Relaxed structures from a DFT study of Si2Cl6 adsorbed on bare cubic TaN(100), distorted

They can include metastable forms and reference structures, such as a clean host or a free molecule. Learned potentials proposed many of the starting structures, and made any amorphous part.

A slab (Cl6N48Si2Ta48), relaxed in r2SCAN+rVV10 with the first 32 atoms held:
104
Lattice="12.4087 0 0 0 12.4087 0 0 0 26" pbc="T T F"
N 0 0 5
N 3.102 0 5
N 6.204 0 5
N 9.306 0 5
Ta 1.551 1.551 5
Ta 4.653 1.551 5
Ta 7.755 1.551 5
Ta 10.858 1.551 5
N 0 3.102 5
N 3.102 3.102 5
N 6.204 3.102 5
N 9.306 3.102 5
Ta 1.551 4.653 5
Ta 4.653 4.653 5
Ta 7.755 4.653 5
Ta 10.858 4.653 5
N 0 6.204 5
N 3.102 6.204 5
N 6.204 6.204 5
N 9.306 6.204 5
Ta 1.551 7.755 5
Ta 4.653 7.755 5
Ta 7.755 7.755 5
Ta 10.858 7.755 5
N 0 9.306 5
N 3.102 9.306 5
N 6.204 9.306 5
N 9.306 9.306 5
Ta 1.551 10.858 5
Ta 4.653 10.858 5
Ta 7.755 10.858 5
Ta 10.858 10.858 5
Ta 9.152 -0.001 7.128
N 4.616 1.384 7.107
N 10.868 1.372 7.117
N 7.751 1.697 7.114
N 1.571 1.759 7.104
Ta 3.311 3.126 7.134
Ta 9.459 3.088 7.106
N 1.554 4.464 7.105
N 7.768 4.482 7.122
N 4.638 4.847 7.116
N 10.86 4.823 7.127
Ta 2.911 6.195 7.147
Ta 9.162 6.198 7.124
N 4.637 7.559 7.105
N 1.607 7.935 7.105
N 7.769 7.925 7.128
Ta 3.336 9.301 7.141
Ta 9.46 9.309 7.104
N 1.61 10.672 7.106
N 7.762 10.704 7.143
N 4.613 11.041 7.107
N 10.865 11.027 7.133
Ta 0.15 0.008 7.227
Ta 2.911 0.018 7.153
Ta 6.06 3.092 7.202
Ta 0.15 6.211 7.215
N 10.855 7.587 7.152
Ta 6.063 9.328 7.207
Ta 12.333 9.304 7.227
Ta 12.281 3.09 7.271
Ta 6.325 6.192 7.26
Ta 6.263 12.395 7.29
Ta 1.462 1.525 9.204
Ta 10.972 4.575 9.21
Ta 1.477 4.678 9.201
Ta 4.77 4.722 9.213
Ta 7.663 7.636 9.226
Ta 4.751 7.7 9.209
Ta 1.441 7.802 9.219
Ta 10.988 7.85 9.241
Ta 10.983 10.743 9.23
Ta 1.442 10.796 9.222
Ta 7.65 1.443 9.317
Ta 4.746 1.468 9.335
Ta 10.94 1.643 9.287
N 3.125 3.115 9.27
N 9.295 3.116 9.258
Ta 7.673 4.742 9.29
N 3.128 9.3 9.307
N 9.326 9.289 9.297
N 9.334 12.407 9.302
N 6.226 3.111 9.438
N 3.072 6.215 9.405
N 9.334 6.216 9.358
Ta 7.667 10.94 9.354
Ta 4.768 10.951 9.364
N 3.05 12.386 9.359
N 6.247 9.27 9.473
N 12.375 6.208 9.607
N 12.372 12.39 9.567
N 0.106 3.119 9.671
N 6.162 6.23 9.814
N 0.044 9.299 9.871
N 6.231 0.027 10.207
Cl 4.436 1.789 11.792
Cl 10.494 1.771 11.84
Cl 8.063 10.733 11.809
Cl 7.989 4.3 11.854
Cl 4.55 10.737 11.867
Si 6.299 0.119 11.986
Si 8.242 2.044 12.004
Cl 8.294 2.076 14.075

A slab (Cl6N48Si2Ta48), relaxed in r2SCAN+rVV10 with the first 32 atoms held:
104
Lattice="12.4087 0 0 0 12.4087 0 0 0 26" pbc="T T F"
N 0 0 5
N 3.102 0 5
N 6.204 0 5
N 9.306 0 5
Ta 1.551 1.551 5
Ta 4.653 1.551 5
Ta 7.755 1.551 5
Ta 10.858 1.551 5
N 0 3.102 5
N 3.102 3.102 5
N 6.204 3.102 5
N 9.306 3.102 5
Ta 1.551 4.653 5
Ta 4.653 4.653 5
Ta 7.755 4.653 5
Ta 10.858 4.653 5
N 0 6.204 5
N 3.102 6.204 5
N 6.204 6.204 5
N 9.306 6.204 5
Ta 1.551 7.755 5
Ta 4.653 7.755 5
Ta 7.755 7.755 5
Ta 10.858 7.755 5
N 0 9.306 5
N 3.102 9.306 5
N 6.204 9.306 5
N 9.306 9.306 5
Ta 1.551 10.858 5
Ta 4.653 10.858 5
Ta 7.755 10.858 5
Ta 10.858 10.858 5
Ta 2.89 0.033 7.136
N 4.599 1.389 7.1
N 10.792 1.382 7.124
N 7.775 1.734 7.145
N 1.547 1.765 7.097
Ta 3.295 3.129 7.139
Ta 9.437 3.172 7.135
N 1.548 4.436 7.107
N 7.747 4.533 7.074
N 4.673 4.848 7.092
N 10.872 4.853 7.103
Ta 2.899 6.178 7.111
N 4.655 7.53 7.07
N 10.944 7.6 7.079
N 1.591 7.919 7.136
N 7.673 7.895 7.069
Ta 3.292 9.285 7.15
N 1.603 10.698 7.136
N 7.748 10.655 7.12
N 10.812 10.957 7.135
N 4.583 11.055 7.112
Ta 9.119 12.389 7.089
Ta 6.284 0.01 7.208
Ta 6.06 3.114 7.211
Ta 12.236 3.12 7.248
Ta 0.161 6.212 7.212
Ta 9.204 6.245 7.217
Ta 9.409 9.186 7.158
Ta 6.02 9.299 7.183
Ta 0.115 12.398 7.232
Ta 6.37 6.198 7.317
Ta 12.346 9.291 7.29
Ta 7.622 1.445 9.239
Ta 1.502 1.477 9.18
Ta 4.768 1.486 9.212
Ta 10.938 1.655 9.212
Ta 4.762 4.632 9.186
Ta 1.49 4.676 9.185
Ta 4.683 7.802 9.174
Ta 4.75 10.991 9.22
Ta 7.606 10.99 9.219
N 9.279 0.012 9.303
N 9.276 3.042 9.343
Ta 10.972 4.525 9.339
Ta 7.728 4.713 9.339
N 3.099 6.185 9.25
Ta 7.7 7.759 9.319
Ta 10.971 7.89 9.349
N 9.235 9.377 9.3
Ta 1.409 10.752 9.272
Ta 10.922 10.786 9.316
N 3.148 3.092 9.363
Ta 1.479 7.828 9.408
N 3.136 9.37 9.354
N 6.187 9.36 9.443
N 3.06 12.387 9.397
N 0.143 3.051 9.544
N 6.234 3.081 9.501
N 12.387 6.202 9.453
N 12.362 0.014 9.553
N 6.114 6.24 9.569
N 9.371 6.253 9.849
N 6.176 0.02 9.94
N 0.08 9.408 10.322
Si 9.493 6.376 11.704
Cl 2.049 7.483 11.724
Si 11.463 8.888 11.663
Cl 11.065 4.319 11.778
Cl 7.693 4.632 11.818
Cl 7.629 8.03 11.77
Cl 10.426 10.839 11.854
Cl 12.038 8.697 13.617

A slab (Cl6N48Si2Ta48), relaxed in rev-vdW-DF2 with the first 32 atoms held:
104
Lattice="12.4534 0 0 0 12.4534 0 0 0 26.0936" pbc="T T F"
N 0 0 5.018
N 3.113 0 5.018
N 6.226 0 5.018
N 9.339 0 5.018
Ta 1.557 1.557 5.018
Ta 4.67 1.557 5.018
Ta 7.783 1.557 5.018
Ta 10.897 1.557 5.018
N 0 3.113 5.018
N 3.113 3.113 5.018
N 6.226 3.113 5.018
N 9.339 3.113 5.018
Ta 1.557 4.67 5.018
Ta 4.67 4.67 5.018
Ta 7.783 4.67 5.018
Ta 10.897 4.67 5.018
N 0 6.226 5.018
N 3.113 6.226 5.018
N 6.226 6.226 5.018
N 9.339 6.226 5.018
Ta 1.557 7.783 5.018
Ta 4.67 7.783 5.018
Ta 7.783 7.783 5.018
Ta 10.897 7.783 5.018
N 0 9.339 5.018
N 3.113 9.339 5.018
N 6.226 9.339 5.018
N 9.339 9.339 5.018
Ta 1.557 10.897 5.018
Ta 4.67 10.897 5.018
Ta 7.783 10.897 5.018
Ta 10.897 10.897 5.018
N 4.649 1.398 7.127
N 10.906 1.381 7.125
N 1.573 1.747 7.148
N 7.785 1.707 7.141
N 7.793 4.489 7.137
N 4.679 4.846 7.149
N 10.894 4.833 7.143
N 4.692 7.616 7.149
Ta 9.504 9.341 7.149
N 4.635 11.064 7.133
N 10.893 11.072 7.145
Ta 2.966 0.016 7.193
Ta 9.173 0.004 7.181
Ta 3.296 3.129 7.159
Ta 6.103 3.092 7.241
Ta 9.504 3.1 7.155
N 1.573 4.51 7.161
Ta 2.976 6.237 7.179
Ta 9.194 6.209 7.181
N 10.885 7.616 7.159
N 1.584 7.96 7.161
N 7.799 7.954 7.157
Ta 3.307 9.335 7.166
Ta 12.352 9.339 7.241
Ta 6.108 9.379 7.242
N 1.593 10.721 7.154
N 7.805 10.74 7.165
Ta 0.123 0.011 7.271
Ta 12.33 3.109 7.26
Ta 0.121 6.234 7.255
Ta 6.365 6.212 7.286
Ta 6.288 12.438 7.283
Ta 11.002 4.692 9.249
Ta 10.99 10.853 9.246
Ta 1.477 1.493 9.261
Ta 10.956 1.598 9.314
N 3.125 3.127 9.314
N 9.342 3.128 9.305
Ta 1.477 4.737 9.272
Ta 4.747 4.716 9.252
Ta 7.737 4.736 9.324
Ta 1.479 7.725 9.274
Ta 4.745 7.739 9.254
Ta 7.715 7.691 9.266
Ta 10.999 7.791 9.263
N 3.136 9.331 9.34
N 9.366 9.324 9.339
Ta 1.474 10.936 9.267
Ta 4.728 1.488 9.372
Ta 7.68 1.466 9.351
Ta 4.761 10.958 9.391
Ta 7.708 10.96 9.386
N 3.07 12.436 9.443
N 9.365 12.45 9.37
N 6.239 3.127 9.479
N 3.1 6.228 9.493
N 9.374 6.246 9.45
N 6.258 9.296 9.514
N 0.068 3.133 9.604
N 6.197 6.237 9.745
N 0.052 9.332 9.663
N 12.418 12.439 9.673
N 12.434 6.234 9.774
N 6.24 0.017 10.211
Cl 4.437 1.796 11.833
Cl 8.082 10.744 11.844
Cl 10.564 1.791 11.867
Cl 8.013 4.352 11.883
Cl 4.559 10.755 11.902
Si 6.3 0.095 12.01
Si 8.286 2.067 12.01
Cl 8.313 2.081 14.098

A slab (Cl6N48Si2Ta48), relaxed in vdW-DF2 with the first 32 atoms held:
104
Lattice="12.7711 0 0 0 12.7711 0 0 0 26.7592" pbc="T T F"
N 0 0 5.146
N 3.193 0 5.146
N 6.385 0 5.146
N 9.578 0 5.146
Ta 1.596 1.596 5.146
Ta 4.789 1.596 5.146
Ta 7.981 1.596 5.146
Ta 11.175 1.596 5.146
N 0 3.193 5.146
N 3.193 3.193 5.146
N 6.385 3.193 5.146
N 9.578 3.193 5.146
Ta 1.596 4.789 5.146
Ta 4.789 4.789 5.146
Ta 7.981 4.789 5.146
Ta 11.175 4.789 5.146
N 0 6.385 5.146
N 3.193 6.385 5.146
N 6.385 6.385 5.146
N 9.578 6.385 5.146
Ta 1.596 7.981 5.146
Ta 4.789 7.981 5.146
Ta 7.981 7.981 5.146
Ta 11.175 7.981 5.146
N 0 9.578 5.146
N 3.193 9.578 5.146
N 6.385 9.578 5.146
N 9.578 9.578 5.146
Ta 1.596 11.175 5.146
Ta 4.789 11.175 5.146
Ta 7.981 11.175 5.146
Ta 11.175 11.175 5.146
N 4.756 1.418 7.336
N 11.319 1.463 7.333
N 1.632 1.759 7.331
Ta 9.627 3.015 7.338
N 1.653 4.576 7.309
N 8.027 4.699 7.339
N 11.14 4.864 7.34
N 4.741 4.979 7.333
Ta 9.533 6.513 7.34
N 4.756 7.808 7.336
N 1.655 8.134 7.33
Ta 9.637 9.429 7.318
N 1.673 10.96 7.314
N 8.02 11.119 7.341
N 11.135 11.258 7.341
N 4.739 11.378 7.312
Ta 9.539 0.166 7.367
N 7.855 1.686 7.356
Ta 3.441 3.201 7.356
Ta 6.201 3.202 7.419
Ta 0.194 6.349 7.414
Ta 2.964 6.361 7.376
N 11.279 7.829 7.404
N 7.888 8.114 7.375
Ta 3.45 9.588 7.361
Ta 6.208 9.627 7.419
Ta 0.199 12.73 7.406
Ta 2.968 12.76 7.374
Ta 12.725 3.178 7.522
Ta 6.443 6.377 7.52
Ta 12.741 9.564 7.505
Ta 6.4 12.755 7.58
Ta 1.433 1.691 9.543
N 3.184 3.181 9.511
N 9.567 3.227 9.525
Ta 1.483 4.704 9.528
Ta 11.326 4.679 9.51
Ta 4.938 7.856 9.548
N 3.198 9.564 9.54
N 9.623 9.575 9.537
Ta 11.329 11.027 9.524
Ta 1.447 11.065 9.541
N 9.585 0.008 9.563
Ta 11.275 1.741 9.617
Ta 4.975 4.93 9.562
Ta 7.881 4.904 9.591
N 3.196 6.38 9.602
N 9.588 6.394 9.591
Ta 7.845 7.798 9.573
Ta 1.453 8.104 9.553
Ta 11.335 8.133 9.579
Ta 4.902 11.254 9.646
N 3.149 12.752 9.568
Ta 4.874 1.488 9.669
Ta 7.824 1.451 9.651
N 6.404 3.211 9.725
N 6.436 9.531 9.722
Ta 7.878 11.269 9.661
N 12.743 6.387 9.8
N 12.736 12.767 9.769
N 0.075 3.245 10.202
N 6.348 6.415 10.315
N 0.03 9.586 10.299
N 6.368 12.754 10.618
Cl 8.328 10.937 12.149
Cl 4.444 1.84 12.155
Cl 4.563 10.917 12.209
Cl 10.834 1.835 12.273
Cl 8.373 4.502 12.255
Si 8.573 2.211 12.377
Si 6.304 12.695 12.443
Cl 8.416 2.092 14.476
